Relaxed point defects in SbBiSe3 (Pnma)

Each is one defect in a periodic cell, named by the atoms that it adds and removes. Nearby atoms may have rearranged, and its site needn't be the most stable one. Unless it was free, the lattice is the bulk crystal's, which may come from another functional.

One interstitial Sb atom (Bi12Sb13Se36, charge +2, atomic moments summing to 0.6 μB), relaxed in r2SCAN+rVV10:
61
Lattice="0 0 11.5732 12.0879 0 0 0 12.1299 0" pbc="T T T"
Bi 7.593 3.103 0.349
Bi 7.845 11.124 0.316
Bi 7.866 7.113 0.371
Se 1.405 3.048 0.581
Se 1.543 7.045 0.568
Se 1.547 11.043 0.575
Sb 10.79 2.508 1.17
Se 5.406 7.112 1.538
Se 5.404 11.139 1.517
Se 5.203 3.079 1.604
Sb 0.427 9.037 1.99
Sb 0.505 5.125 2.084
Se 8.565 1.012 2.233
Se 8.625 5.071 2.246
Se 8.71 9.133 2.23
Sb 0.669 0.683 2.368
Se 2.664 5.034 3.546
Se 2.653 9.094 3.489
Se 2.868 1.004 3.696
Sb 6.511 9.171 3.728
Sb 6.442 5.14 3.756
Sb 6.373 1.09 3.926
Se 11.53 7.116 4.22
Se 11.61 11.097 4.215
Se 11.587 2.982 4.295
Se 7.56 3.119 5.178
Se 7.569 7.151 5.174
Se 7.611 11.196 5.182
Bi 1.93 7.099 5.364
Bi 1.963 11.037 5.534
Bi 1.924 3.045 5.574
Bi 10.248 5.089 6.014
Bi 10.291 0.998 6.074
Bi 10.236 9.057 6.162
Se 4.557 9.115 6.349
Se 4.598 0.997 6.395
Se 4.513 5.041 6.367
Se 0.654 0.985 7.315
Se 0.601 5.08 7.278
Se 0.628 9.103 7.336
Sb 5.576 7.069 7.816
Sb 5.663 11.077 7.844
Sb 5.611 3.069 7.862
Se 9.491 3.068 7.886
Se 9.509 7.074 8.003
Se 9.544 11.115 8.049
Se 3.37 3.044 9.292
Sb 11.717 3.172 9.263
Se 3.365 7.122 9.262
Se 3.415 11.122 9.266
Sb 11.789 10.997 9.437
Sb 11.691 7.091 9.555
Se 6.611 1.035 10.009
Se 6.594 5.103 9.988
Se 6.672 9.095 9.98
Se 10.395 1.075 10.608
Se 10.509 5.049 10.837
Se 10.603 9.107 10.941
Bi 4.155 0.997 11.191
Bi 4.123 5.107 11.179
Bi 4.226 9.123 11.206

Se in place of one Bi atom (Bi11Sb12Se37, charge +1), loosely relaxed in r2SCAN+rVV10:
60
Lattice="0 0 11.5732 12.0879 0 0 0 12.1299 0" pbc="T T T"
Bi 7.843 7.079 0.294
Bi 7.942 11.087 0.449
Bi 7.933 3.076 0.458
Se 1.555 3.018 0.596
Se 1.505 7.035 0.597
Se 1.547 11.053 0.596
Se 5.413 2.935 1.482
Se 5.387 7.075 1.536
Se 5.414 11.217 1.46
Sb 0.465 0.983 2.019
Sb 0.399 5.004 1.979
Sb 0.387 9.077 1.975
Se 8.696 1.008 2.324
Se 8.618 5.09 2.307
Se 8.635 9.079 2.302
Se 2.628 1.003 3.538
Se 2.564 5.062 3.543
Se 2.559 9.076 3.536
Sb 6.432 1.038 3.735
Sb 6.391 5.088 3.745
Sb 6.406 9.122 3.729
Se 11.433 3.024 4.238
Se 11.432 11.128 4.24
Se 11.392 7.08 4.28
Se 7.537 3.084 5.164
Se 7.437 7.109 5.181
Se 7.538 11.127 5.171
Bi 1.793 3.033 5.416
Bi 1.755 7.074 5.43
Bi 1.794 11.105 5.411
Bi 10.273 1.02 6.149
Bi 10.229 5.064 6.143
Bi 10.228 9.112 6.154
Se 4.579 0.966 6.342
Se 4.438 4.947 6.498
Se 4.447 9.117 6.488
Se 0.613 1.011 7.36
Se 0.581 5.047 7.353
Se 0.584 9.11 7.358
Sb 5.768 2.993 7.653
Sb 5.768 11.075 7.652
Sb 5.556 7.044 7.944
Se 9.421 7.084 8.044
Se 9.446 3.027 8.058
Se 9.453 11.147 8.066
Se 3.613 2.832 9.352
Se 3.372 7.064 9.383
Se 3.603 11.306 9.365
Sb 11.623 7.101 9.523
Sb 11.627 3.056 9.555
Sb 11.638 11.157 9.564
Se 6.823 1.004 9.97
Se 6.677 5.053 10.042
Se 6.669 9.086 10.024
Se 4.602 0.989 10.808
Se 10.528 1.047 10.992
Se 10.523 5.089 10.979
Se 10.529 9.128 10.976
Bi 4.237 4.978 11.283
Bi 4.238 9.144 11.284

Se in place of one Sb atom (Bi12Sb11Se37, charge +1), loosely relaxed in r2SCAN+rVV10:
60
Lattice="0 0 11.5732 12.0879 0 0 0 12.1299 0" pbc="T T T"
Bi 7.85 3.017 0.335
Bi 7.852 11.144 0.339
Bi 7.887 7.082 0.359
Se 1.488 7.046 0.645
Se 1.5 2.812 0.656
Se 1.51 11.269 0.69
Se 5.411 3.034 1.542
Se 5.423 7.08 1.532
Se 5.413 11.127 1.548
Se 0.826 0.967 2.121
Sb 0.391 5.013 2.123
Sb 0.385 9.053 2.142
Se 8.7 1.018 2.24
Se 8.687 5.051 2.241
Se 8.689 9.108 2.242
Se 2.625 4.999 3.521
Se 2.624 9.113 3.53
Se 2.703 0.995 3.619
Sb 6.507 1.039 3.715
Sb 6.502 9.126 3.747
Sb 6.506 5.083 3.754
Se 11.518 7.06 4.147
Se 11.495 3.019 4.223
Se 11.5 11.13 4.223
Se 7.56 3.063 5.192
Se 7.578 7.111 5.19
Se 7.559 11.153 5.185
Bi 1.881 7.061 5.397
Bi 1.797 3.081 5.536
Bi 1.801 11.046 5.536
Bi 10.242 1.016 6.075
Bi 10.244 5.051 6.141
Bi 10.245 9.103 6.131
Se 4.438 0.985 6.331
Se 4.504 5.038 6.367
Se 4.504 9.056 6.365
Se 0.582 1.01 7.329
Se 0.626 5.078 7.302
Se 0.629 9.058 7.29
Sb 5.531 3.011 7.805
Sb 5.597 7.049 7.821
Sb 5.52 11.094 7.805
Se 9.469 3.046 8.003
Se 9.516 7.086 8.044
Se 9.476 11.114 8
Se 3.342 3.039 9.319
Se 3.392 7.072 9.309
Se 3.336 11.109 9.318
Sb 11.625 3.041 9.535
Sb 11.631 11.189 9.524
Sb 11.694 7.118 9.618
Se 6.653 1.008 9.988
Se 6.649 5.045 9.984
Se 6.65 9.106 9.985
Se 10.543 1.04 10.958
Se 10.571 5.088 10.972
Se 10.579 9.154 10.972
Bi 4.198 1.01 11.197
Bi 4.221 5.069 11.215
Bi 4.222 9.069 11.207

Bi in place of one Se atom (Bi13Sb12Se35, charge -1), relaxed in r2SCAN+rVV10:
60
Lattice="0 0 11.5732 12.0879 0 0 0 12.1299 0" pbc="T T T"
Bi 7.923 2.995 0.442
Bi 7.887 7.08 0.367
Bi 7.915 11.149 0.45
Se 1.481 2.989 0.582
Se 1.507 7.034 0.584
Se 1.463 11.092 0.59
Se 5.452 3.005 1.639
Se 5.467 7.084 1.649
Se 5.443 11.138 1.643
Sb 0.223 0.98 1.935
Sb 0.395 5.02 1.997
Sb 0.381 9.053 1.992
Se 8.85 0.999 2.263
Se 8.722 5.057 2.306
Se 8.717 9.097 2.316
Se 2.451 1.005 3.443
Se 2.6 5.039 3.484
Se 2.587 9.094 3.476
Sb 6.463 1.046 3.841
Sb 6.521 5.086 3.766
Sb 6.515 9.111 3.772
Se 11.38 3.042 4.201
Se 11.458 7.077 4.215
Se 11.361 11.116 4.185
Se 7.602 3.091 5.231
Se 7.585 7.101 5.235
Se 7.585 11.13 5.234
Bi 1.779 3.003 5.377
Bi 1.826 7.065 5.383
Bi 1.747 11.123 5.353
Bi 10.208 1.033 6.084
Bi 10.232 5.061 6.113
Bi 10.225 9.106 6.125
Bi 4.393 0.984 6.17
Se 4.504 5.06 6.415
Se 4.491 9.001 6.405
Se 0.601 1.007 7.253
Se 0.618 5.075 7.292
Se 0.61 9.088 7.294
Sb 5.642 3.076 7.83
Sb 5.604 7.04 7.836
Sb 5.628 10.998 7.802
Se 9.509 3.051 8.025
Se 9.474 7.085 8.045
Se 9.498 11.131 8.023
Se 3.457 3.043 9.372
Se 3.438 7.061 9.387
Se 3.445 11.099 9.353
Sb 11.719 3.088 9.502
Sb 11.676 7.114 9.507
Sb 11.705 11.139 9.495
Se 6.712 1.001 10.063
Se 6.705 5.062 10.135
Se 6.696 9.078 10.126
Se 10.58 1.059 10.873
Se 10.569 5.086 10.933
Se 10.558 9.149 10.932
Bi 4.264 0.993 11.237
Bi 4.258 5.032 11.302
Bi 4.244 9.089 11.276
